Relaxed point defects in CaMo2O7 (P21)

Each is one defect in a periodic cell, named by the atoms that it adds and removes. Nearby atoms may have rearranged, and its site needn't be the most stable one. Unless it was free, the lattice is the bulk crystal's, which may come from another functional.

V in place of one Mo atom (Ca12Mo23O84V, charge -1), loosely relaxed in r2SCAN:
120
Lattice="8.3951 -7.3312 -7.2056 8.3951 7.3312 -7.2056 4.1796 0 14.457" pbc="T T T"
O 17.475 -0.033 -11.838
O 14.534 -1.235 -11.02
O 12.41 0.349 -9.537
O 16.485 0.276 -9.148
Mo 13.05 0.068 -7.82
O 14.051 -1.349 -7.655
O 12.133 -3.792 -7.615
O 12.13 3.567 -7.582
O 14.131 1.339 -7.276
O 9.753 -2.379 -7.116
O 9.685 4.989 -7.099
Ca 9.282 -0.142 -6.912
Ca 16.21 -0.054 -6.894
O 9.758 -5.01 -6.8
O 18.649 -0.122 -6.772
O 11.68 -0.026 -6.782
O 9.742 2.285 -6.722
V 10.782 -3.659 -6.638
Mo 10.742 3.702 -6.559
O 7.262 -3.384 -5.215
O 14.303 -3.382 -5.192
O 7.291 3.96 -5.221
O 11.386 -3.423 -4.939
O 11.383 3.981 -4.84
O 9.075 -0.052 -4.637
O 16.094 -0.057 -4.621
Mo 12.993 -2.957 -4.107
Mo 6.06 -2.916 -4.056
Mo 6.078 4.421 -4.056
Mo 13.073 4.419 -4.04
O 13.02 -1.273 -3.857
O 6.136 -1.238 -3.82
O 9.226 2.447 -3.368
O 9.208 -4.884 -3.294
O 16.219 2.432 -3.311
Mo 9.299 -6.56 -3.098
Mo 9.299 0.773 -3.12
Mo 16.297 0.754 -3.088
O 13.168 -3.776 -2.555
O 6.274 -3.75 -2.532
O 6.304 3.6 -2.534
O 13.285 3.584 -2.519
O 4.008 0.315 -2.329
O 10.995 0.349 -2.31
O 17.993 0.315 -2.3
O 8.088 0.306 -1.954
O 15.079 0.273 -1.939
Mo 4.653 0.025 -0.618
Mo 11.638 0.031 -0.609
Mo 18.636 0.027 -0.585
O 5.671 -1.387 -0.478
O 12.642 -1.386 -0.465
O 10.717 3.549 -0.363
O 10.727 -3.787 -0.35
Ca 6.169 -3.693 -0.264
Ca 13.154 -3.712 -0.307
Ca 6.037 3.634 -0.24
Ca 13.165 3.618 -0.245
O 5.723 1.289 -0.054
O 12.704 1.306 -0.044
O 8.288 -2.36 0.122
O 15.275 -2.367 0.106
O 8.272 4.971 0.101
Ca 14.822 -0.05 0.323
Ca 7.821 -0.044 0.304
Ca 0.883 0.065 0.298
O 3.287 -0.152 0.42
O 10.258 -0.123 0.42
O 17.25 -0.123 0.441
O 8.345 -5.061 0.524
O 8.342 2.261 0.511
O 15.356 2.263 0.486
Mo 9.349 -3.643 0.677
Mo 9.326 3.689 0.655
O 5.898 -3.361 2.003
O 12.887 -3.372 1.979
O 12.875 3.961 2.009
O 9.985 -3.359 2.387
O 9.966 3.98 2.371
O 7.707 -0.08 2.583
O 14.685 -0.066 2.597
Mo 11.692 -2.915 3.168
Mo 11.655 4.418 3.169
O 4.743 -1.24 3.419
O 11.753 -1.239 3.413
O 11.719 6.093 3.41
O 14.822 -4.913 3.838
O 7.86 2.419 3.874
O 14.812 2.441 3.875
Mo 7.921 0.744 4.11
Mo 14.892 0.767 4.122
O 11.912 -3.741 4.686
O 11.869 3.592 4.695
O 2.602 0.316 4.906
O 9.614 0.305 4.904
O 6.702 0.285 5.27
O 13.677 0.308 5.281
Mo 3.241 0.022 6.611
Mo 10.254 0.01 6.618
O 4.25 -1.396 6.759
O 11.256 -1.404 6.77
O 11.244 5.941 6.766
O 9.365 -3.779 6.866
O 9.33 3.544 6.853
Ca 11.965 -3.717 7.007
Ca 11.762 3.618 6.978
O 11.292 -6.022 7.174
O 4.305 1.3 7.165
O 11.308 1.294 7.172
O 6.899 -2.366 7.289
Ca 6.435 -0.061 7.526
O 8.867 -0.131 7.642
O 6.941 2.265 7.712
Mo 7.965 -3.646 7.855
Mo 7.941 3.684 7.872
O 8.55 -3.354 9.584
O 8.568 3.977 9.584
O 6.292 -0.091 9.793
Mo 6.497 0.75 11.314
O 5.271 0.29 12.462
